Relaxed surfaces of Ta3SiC (Cmcm)

Miller indices refer to the conventional cell with roughly a = 3.3 Å, b = 10.5 Å, c = 8.3 Å. A slab's termination, or an adsorbate's site, needn't be the most stable one. Unless it was free, the lattice is the bulk crystal's, which may come from another functional.

A (130) slab with H added as an adsorbate (C8HSi8Ta24), relaxed in r2SCAN with the first 21 atoms held:
41
Lattice="7.2 0 0 0 8.2037 0 0 0 23.2112" pbc="T T F"
Si 1.959 6.153 6.116
Ta 4.523 6.153 6.638
C 4.874 0.055 6.667
C 4.874 4.047 6.667
Ta 7.006 4.589 6.655
Ta 7.006 7.717 6.655
Si 0.706 2.051 6.776
Ta 2.782 0.469 7.067
Ta 2.782 3.633 7.067
Ta 5.357 2.051 7.241
Si 6.814 6.153 8.59
Ta 2.194 6.153 8.777
Ta 4.787 4.549 9.01
Ta 4.787 7.757 9.01
C 2.614 0.012 9.188
C 2.614 4.09 9.188
Ta 0.464 0.446 9.314
Ta 0.464 3.656 9.314
Ta 3.109 2.051 9.623
Si 5.674 2.051 9.724
Si 4.479 6.153 10.987
Ta 7.041 6.153 11.083
Ta 2.489 4.546 11.394
Ta 2.489 7.76 11.394
C 0.336 4.117 11.523
C 0.336 8.189 11.523
Ta 5.361 0.454 11.71
Ta 5.361 3.648 11.71
Ta 0.745 2.051 11.913
Si 3.322 2.051 12.121
Ta 4.793 6.153 13.463
Ta 0.178 4.561 13.641
Ta 0.178 7.744 13.641
Si 2.244 6.153 13.894
C 5.291 4.165 14.039
C 5.291 8.14 14.039
Ta 3.153 0.468 14.071
Ta 5.643 2.051 14.107
Ta 3.153 3.634 14.071
Si 0.97 2.051 14.578
H 3.886 2.051 15.051

A (130) slab with H added as an adsorbate (C8HSi8Ta24), relaxed in r2SCAN with the first 21 atoms held:
41
Lattice="7.2 0 0 0 8.2037 0 0 0 23.2112" pbc="T T F"
Si 1.959 6.153 6.116
Ta 4.523 6.153 6.638
C 4.874 0.055 6.667
C 4.874 4.047 6.667
Ta 7.006 4.589 6.655
Ta 7.006 7.717 6.655
Si 0.706 2.051 6.776
Ta 2.782 0.469 7.067
Ta 2.782 3.633 7.067
Ta 5.357 2.051 7.241
Si 6.814 6.153 8.59
Ta 2.194 6.153 8.777
Ta 4.787 4.549 9.01
Ta 4.787 7.757 9.01
C 2.614 0.012 9.188
C 2.614 4.09 9.188
Ta 0.464 0.446 9.314
Ta 0.464 3.656 9.314
Ta 3.109 2.051 9.623
Si 5.674 2.051 9.724
Si 4.479 6.153 10.987
Ta 7.045 6.153 11.086
Ta 2.484 4.547 11.397
Ta 2.484 7.759 11.397
C 0.336 4.121 11.537
C 0.336 8.185 11.537
Ta 5.369 0.45 11.7
Ta 5.369 3.652 11.7
Ta 0.751 2.051 11.914
Si 3.327 2.051 12.11
Ta 4.807 6.153 13.48
Ta 0.17 4.576 13.66
Ta 0.17 7.73 13.66
Si 2.265 6.153 13.914
Ta 3.133 0.484 14.041
Ta 3.132 3.619 14.041
C 5.24 4.116 14.016
C 5.24 8.19 14.015
Ta 5.646 2.051 14.089
H 6.591 6.153 14.491
Si 0.993 2.051 14.591

A (130) slab with NH2 added as an adsorbate (C8H2NSi8Ta24), relaxed in r2SCAN with the first 21 atoms held:
43
Lattice="7.2 0 0 0 8.2037 0 0 0 23.2112" pbc="T T F"
Si 1.959 6.153 6.116
Ta 4.523 6.153 6.638
C 4.874 0.055 6.667
C 4.874 4.047 6.667
Ta 7.006 4.589 6.655
Ta 7.006 7.717 6.655
Si 0.706 2.051 6.776
Ta 2.782 0.469 7.067
Ta 2.782 3.633 7.067
Ta 5.357 2.051 7.241
Si 6.814 6.153 8.59
Ta 2.194 6.153 8.777
Ta 4.787 4.549 9.01
Ta 4.787 7.757 9.01
C 2.614 0.012 9.188
C 2.614 4.09 9.188
Ta 0.464 0.446 9.314
Ta 0.464 3.656 9.314
Ta 3.109 2.051 9.623
Si 5.674 2.051 9.724
Si 4.479 6.153 10.987
Ta 7.04 6.149 11.078
Ta 2.489 4.55 11.377
Ta 2.481 7.746 11.399
C 0.338 4.107 11.518
C 0.329 8.182 11.528
Ta 5.363 0.463 11.718
Ta 5.356 3.65 11.713
Ta 0.758 2.044 11.929
Si 3.333 2.082 12.153
Ta 4.791 6.156 13.45
Ta 0.206 4.547 13.624
Ta 0.163 7.729 13.646
C 5.351 4.196 13.946
Si 2.25 6.128 13.916
Ta 3.116 0.413 13.994
C 5.261 8.167 14.036
Ta 5.606 2.061 14.227
Ta 3.199 3.603 14.193
Si 0.982 2.014 14.599
N 4.309 2.744 15.892
H 4.803 3.454 16.428
H 3.848 2.122 16.542

A (130) slab with NH2 added as an adsorbate (C8H2NSi8Ta24), relaxed in r2SCAN with the first 21 atoms held:
43
Lattice="7.2 0 0 0 8.2037 0 0 0 23.2112" pbc="T T F"
Si 1.959 6.153 6.116
Ta 4.523 6.153 6.638
C 4.874 0.055 6.667
C 4.874 4.047 6.667
Ta 7.006 4.589 6.655
Ta 7.006 7.717 6.655
Si 0.706 2.051 6.776
Ta 2.782 0.469 7.067
Ta 2.782 3.633 7.067
Ta 5.357 2.051 7.241
Si 6.814 6.153 8.59
Ta 2.194 6.153 8.777
Ta 4.787 4.549 9.01
Ta 4.787 7.757 9.01
C 2.614 0.012 9.188
C 2.614 4.09 9.188
Ta 0.464 0.446 9.314
Ta 0.464 3.656 9.314
Ta 3.109 2.051 9.623
Si 5.674 2.051 9.724
Si 4.479 6.153 10.987
Ta 7.037 6.16 11.084
Ta 2.491 4.56 11.401
Ta 2.489 7.751 11.365
C 0.344 -0.001 11.513
C 0.333 4.126 11.525
Ta 5.351 0.439 11.702
Ta 5.351 3.652 11.694
Ta 0.761 2.062 11.928
Si 3.334 2.004 12.167
Ta 4.814 6.166 13.457
Ta 0.179 4.587 13.635
Ta 0.187 7.766 13.622
Si 2.26 6.164 13.854
Ta 3.139 3.656 14.019
C 5.28 4.174 14.028
C 5.329 8.15 14.024
Ta 5.646 2.074 14.061
Ta 3.197 0.49 14.35
Si 0.977 2.111 14.592
N 3.401 0.274 16.326
H 4.206 8.064 16.776
H 2.717 0.542 17.019
